Relaxed point defects in Ba2SnO4 (I4/mmm)

Each is one defect in a periodic cell, named by the atoms that it adds and removes. Nearby atoms may have rearranged, and its site needn't be the most stable one. Unless it was free, the lattice is the bulk crystal's, which may come from another functional.

One interstitial O atom (Ba4O9Sn2), relaxed in r2SCAN with the lattice free:
15
Lattice="-4.2346 4.2515 0.0463 8.3597 -0.1094 -0.0822 -6.2856 6.3692 -6.8055" pbc="T T T"
Sn 2.088 6.236 -6.848
O -0.022 6.275 -6.796
O -6.322 8.467 -6.6
O -2.28 6.477 -4.771
Ba -4.157 8.328 -4.819
Ba -0.045 8.362 -4.838
O -6.169 6.236 -4.718
O -1.078 6.109 -4.028
Ba 6.255 1.967 -2.079
O 0.028 3.995 -2.111
O -4.263 4.383 -1.955
Ba 2.017 2.06 -1.866
O 4.193 1.998 -0.132
Sn -0.032 4.155 -0.097
O -2.098 4.189 0.004
